Relaxed structures from a DFT study of the aqueous equilibrium [Ga(NH2OH)(H2O)5]³⁺ ⇌ [Ga(NH2OH)(OH)(H2O)4]²⁺ + H⁺; ligand, in any protonation state: hydroxylamine

They can include metastable forms and fragments. Learned potentials proposed many of the starting structures.

A dissolved species (1 Ga, 13 H, 1 N and 6 O atoms, charge +3, singlet), relaxed in B3LYP-D4 in a continuum of water:
21
pbc="F F F"
Ga 0.17 -0.142 -0.235
N -1.364 1.977 0.865
O -0.673 1.579 -0.269
H -1.71 2.938 0.721
H -2.179 1.368 1.053
O 0.862 0.16 1.646
O -0.607 -0.573 -2.039
O -1.438 -1.007 0.635
O 1.862 0.652 -0.972
O 1.116 -1.913 -0.368
H -0.761 1.975 1.706
H 1.778 0.48 1.72
H 0.762 -0.565 2.289
H -1.014 0.174 -2.514
H -0.028 -1.03 -2.676
H -1.291 -1.6 1.393
H -2.057 -1.462 0.036
H 2.323 0.149 -1.666
H 1.796 1.572 -1.285
H 1.893 -2.027 0.209
H 0.561 -2.705 -0.248

A dissolved species (1 Ga, 13 H, 1 N and 6 O atoms, charge +3, singlet), relaxed in B3LYP-D4 in a continuum of water:
21
pbc="F F F"
Ga -0.034 0.14 -0.385
N -0.038 -1.982 1.564
O -0.072 -1.684 0.209
H -0.039 -1.129 2.152
H 0.811 -2.525 1.788
O -2.041 0.258 -0.404
O -0.045 2.024 -1.082
O 1.977 0.154 -0.469
O 0.011 0.86 1.512
O -0.086 -0.477 -2.29
H 2.429 -0.488 0.108
H -2.448 1.135 -0.288
H 0.374 2.704 -0.524
H 0.672 -1.01 -2.591
H 0.82 1.322 1.798
H -0.747 1.394 1.81
H -0.86 -2.552 1.82
H 0.282 2.158 -1.989
H -2.508 -0.357 0.19
H -0.891 -0.952 -2.565
H 2.435 1.007 -0.362

A dissolved species (1 Ga, 13 H, 1 N and 6 O atoms, charge +3, singlet), relaxed in B3LYP-D4 in a continuum of water:
21
pbc="F F F"
Ga 0.003 -0.244 0.3
N -0.996 2.266 -0.693
O -1.058 1.354 0.352
H -0.218 2.058 -1.346
H -0.858 3.216 -0.317
O 1.436 0.591 1.435
O 0.969 0.345 -1.388
O 1.107 -1.921 0.317
O -0.922 -0.833 1.973
O -1.384 -1.216 -0.796
H 1.922 0.534 -1.317
H 2.345 0.256 1.347
H 1.496 -2.199 -0.532
H -1.516 -1.602 1.903
H -1.083 -1.901 -1.421
H -2.022 -0.655 -1.271
H -0.365 -0.973 2.759
H -1.877 2.259 -1.232
H 1.482 1.563 1.409
H 0.701 -2.712 0.715
H 0.839 -0.185 -2.195

A dissolved species (1 Ga, 13 H, 1 N and 6 O atoms, charge +3, singlet), relaxed in B3LYP-D4 in a continuum of water:
21
pbc="F F F"
Ga -0.047 0.072 -0.372
N 0.019 -1.997 1.627
O -0.076 -1.736 0.267
H -0.083 -1.137 2.197
H 0.932 -2.424 1.85
O -2.056 0.146 -0.442
O -0.068 1.946 -1.104
O 1.966 0.117 -0.4
O -0.073 0.84 1.508
O -0.05 -0.65 -2.237
H 2.416 -0.528 0.173
H -2.485 1.014 -0.345
H 0.294 2.647 -0.532
H -0.792 -0.386 -2.809
H 0.711 1.338 1.803
H -0.858 1.354 1.77
H -0.722 -2.658 1.906
H 0.32 2.074 -1.988
H -2.52 -0.473 0.149
H 0.766 -0.533 -2.755
H 2.408 0.975 -0.268

A dissolved species with 12 outer waters (1 Ga, 37 H, 1 N and 18 O atoms, charge +3, singlet), relaxed in B3LYP-D4 in a continuum of water:
57
pbc="F F F"
Ga 0.07 0.342 -0.329
N -1.647 2.243 0.975
O -0.912 2.061 -0.19
H -2.112 3.188 0.924
H -2.363 1.506 1.073
O 0.636 0.588 1.596
O -0.683 0.104 -2.152
O -1.55 -0.62 0.42
O 1.73 1.301 -0.928
O 1.091 -1.332 -0.558
H -1.031 2.201 1.802
H 1.618 0.646 1.718
H 0.271 -0.119 2.204
H -1.105 0.91 -2.557
H -0.161 -0.39 -2.844
H -1.363 -1.051 1.299
H -1.955 -1.304 -0.178
H 2.134 0.931 -1.777
H 1.609 2.286 -1.041
H 1.771 -1.624 0.111
H 0.672 -2.128 -0.99
O -1.824 2.439 -2.75
H -1.713 2.54 -1.778
H -2.781 2.389 -2.897
O 3.302 0.728 1.369
H 3.91 1.356 1.788
H 3.1 1.079 0.477
O 0.987 3.86 -1.037
H 0.179 3.48 -0.625
H 1.381 4.429 -0.358
O 2.958 -1.972 1.218
H 3.274 -1.052 1.376
H 3.716 -2.459 0.858
O 2.745 0.3 -3.127
H 3.586 -0.155 -2.965
H 2.117 -0.403 -3.416
O -2.605 -2.498 -1.211
H -3.126 -2.128 -1.942
H -3.197 -3.13 -0.771
O 0.718 -1.448 -3.802
H 0.492 -2.266 -3.3
H 0.422 -1.59 -4.714
O -2.022 -1.048 5.142
H -2.984 -1.015 5.019
H -1.81 -0.23 5.619
O -0.075 -3.278 -1.927
H -1.031 -3.149 -1.716
H 0.119 -4.217 -1.785
O 1.273 -3.273 2.996
H 1.932 -2.861 2.389
H 1.062 -4.13 2.595
O -0.64 -1.368 2.799
H -1.134 -1.248 3.646
H -0.02 -2.133 2.914
O -2.676 4.781 0.617
H -2.828 4.946 -0.327
H -3.526 4.981 1.042

A dissolved species (1 Ga, 12 H, 1 N and 6 O atoms, charge +2, singlet), relaxed in B3LYP-D4 in a continuum of water:
20
pbc="F F F"
Ga 0.14 0.191 0.164
N -0.391 -2.233 -1.127
O -0.442 -0.862 -1.373
H -0.063 -2.382 -0.14
H 0.261 -2.694 -1.779
O 2.074 0.243 -0.524
O -0.183 1.858 -0.993
O 0.489 -1.3 1.249
O 0.748 1.554 1.566
O -1.804 0.536 0.79
H 0.751 1.227 2.483
H -1.921 0.608 1.753
H -0.163 -1.395 1.958
H -1.115 2.034 -1.211
H 2.177 0.079 -1.478
H -1.324 -2.656 -1.248
H 0.305 1.882 -1.834
H -2.433 -0.145 0.491
H 0.298 2.417 1.576
H 2.595 1.04 -0.323

A dissolved species (1 Ga, 10 H, 1 N and 5 O atoms, charge +2, singlet), relaxed in B3LYP-D4 in a continuum of water:
17
pbc="F F F"
Ga 0.278 -0.084 -0.532
N 0.007 -0.821 2.229
O 0.867 -0.361 1.242
H -0.939 -1.018 1.853
H 0.384 -1.688 2.643
O 2.157 0.647 -0.803
O -1.648 -0.64 0.001
O -0.44 1.745 -0.749
O 0.459 -1.182 -1.966
H -0.08 -0.115 2.977
H 2.406 0.873 -1.716
H 2.445 1.387 -0.241
H -2.348 0.035 0.064
H -2.029 -1.4 -0.474
H -1.309 1.844 -1.181
H 0.155 2.409 -1.143
H -0.366 -1.631 -2.205

A dissolved species (1 Ga, 12 H, 1 N and 6 O atoms, charge +2, singlet), relaxed in B3LYP-D4 in a continuum of water:
20
pbc="F F F"
Ga -0.183 -0.105 -0.115
N 2.134 0.989 1.01
O 0.971 0.327 1.4
H 2.102 1.133 -0.03
H 2.967 0.432 1.254
O -1.368 -1.104 1.221
O 0.956 0.657 -1.393
O -1.666 -0.569 -1.465
O 0.677 -1.959 -0.401
O -1.383 1.533 0.276
H 2.206 1.902 1.482
H -2.058 -0.555 1.633
H -0.898 -1.545 1.951
H 0.578 1.453 -1.794
H -2.202 -1.358 -1.273
H -1.342 -0.672 -2.376
H 1.177 -2.024 -1.233
H 0.075 -2.724 -0.39
H -1.815 1.934 -0.499
H -0.927 2.255 0.742

A dissolved species (1 Ga, 12 H, 1 N and 6 O atoms, charge +2, singlet), relaxed in B3LYP-D4 in a continuum of water:
20
pbc="F F F"
Ga 0.202 0.08 0.106
N -1.471 -1.246 -1.701
O -0.863 -1.455 -0.465
H -1.23 -2.008 -2.352
H -1.13 -0.331 -2.087
O -1.405 1.026 1.005
O 0.037 0.966 -1.536
O 0.418 -0.992 1.83
O 2.002 -0.756 -0.437
O 1.382 1.469 1.079
H -2.497 -1.216 -1.602
H -1.637 1.895 0.632
H -1.357 1.148 1.969
H -0.356 1.848 -1.459
H 0.74 -0.495 2.602
H -0.365 -1.489 2.125
H 2.169 -0.726 -1.395
H 2.131 -1.682 -0.166
H 2.254 1.617 0.673
H 0.977 2.348 1.18

A dissolved species (1 Ga, 12 H, 1 N and 6 O atoms, charge +2, singlet), relaxed in B3LYP-D4 in a continuum of water:
20
pbc="F F F"
Ga 0.144 0.141 0.132
N -1.466 -1.433 -1.523
O -0.622 -0.325 -1.602
H -2.422 -1.179 -1.814
H -1.13 -2.188 -2.138
O 1.891 -0.879 -0.275
O -1.331 1.537 0.503
O 1.051 1.675 -0.87
O 1.122 0.825 1.806
O -0.75 -1.223 1.062
H 1.775 -1.639 -0.872
H 2.373 -1.212 0.502
H -2.042 1.533 -0.162
H -1.769 1.442 1.367
H 2.023 1.658 -0.886
H 0.792 2.574 -0.603
H 0.69 0.575 2.642
H 1.293 1.782 1.858
H -0.142 -1.895 1.402
H -1.479 -1.769 -0.527

A dissolved species (1 Ga, 12 H, 1 N and 6 O atoms, charge +2, singlet), relaxed in B3LYP-D4 in a continuum of water:
20
pbc="F F F"
Ga 0.189 0.097 0.131
N -1.284 -1.425 -1.691
O -0.448 -0.309 -1.668
H -2.221 -1.168 -2.035
H -0.898 -2.152 -2.311
O 1.957 -0.912 -0.179
O -1.312 1.488 0.433
O 1.179 1.65 -0.756
O 1.032 0.743 1.889
O -0.656 -1.379 0.927
H 1.931 -1.521 -0.938
H 2.265 -1.437 0.58
H -2.12 1.305 -0.078
H -1.594 1.601 1.357
H 2.141 1.683 -0.614
H 0.838 2.541 -0.562
H 1.139 1.702 2.01
H 0.594 0.408 2.691
H -1.361 -1.802 -0.713
H -1.37 -1.114 1.526

A dissolved species with 12 outer waters (1 Ga, 36 H, 1 N and 18 O atoms, charge +2, singlet), relaxed in B3LYP-D4 in a continuum of water:
56
pbc="F F F"
Ga -0.084 -0.638 0.574
N 2.115 0.495 1.969
O 0.855 -0.051 2.237
H 2.219 0.529 0.923
H 2.853 -0.09 2.382
O -1.371 -1.642 1.76
O 1.27 0.137 -0.521
O -1.207 -1.363 -0.953
O 1.087 -2.374 0.525
O -1.323 0.935 0.67
H 2.17 1.461 2.362
H -1.552 -1.321 2.693
H -1.219 -2.618 1.798
H 1.056 1.003 -0.927
H -1.635 -2.25 -0.86
H -0.799 -1.342 -1.859
H 1.533 -2.479 -0.345
H 0.584 -3.203 0.716
H -1.908 1.058 -0.134
H -0.842 1.812 0.779
O 0.845 2.622 -1.765
H 1.692 2.819 -2.226
H 0.231 2.267 -2.446
O 2.19 -1.792 -1.976
H 3.129 -1.745 -2.208
H 1.965 -0.94 -1.481
O -0.082 3.26 0.735
H 0.624 3.296 1.414
H 0.362 3.147 -0.138
O -0.732 -4.223 1.258
H -1.372 -4.326 0.516
H -0.732 -5.051 1.761
O -0.576 1.565 3.847
H -0.07 0.997 3.204
H -1.213 2.048 3.3
O 1.635 3.104 2.958
H 0.922 2.824 3.568
H 2.156 3.772 3.428
O -0.911 1.313 -3.449
H -1.12 1.608 -4.348
H -0.576 0.388 -3.534
O -1.893 -0.836 4.227
H -2.847 -0.733 4.369
H -1.524 0.079 4.251
O -2.399 -3.829 -0.853
H -3.354 -3.812 -0.68
H -2.3 -4.316 -1.687
O -0.047 -1.294 -3.383
H 0.861 -1.551 -3.081
H -0.328 -1.964 -4.024
O -2.814 1.449 -1.476
H -2.194 1.378 -2.243
H -3.503 0.788 -1.643
O 3.303 3.111 -2.954
H 3.388 4.001 -3.332
H 3.482 2.514 -3.698
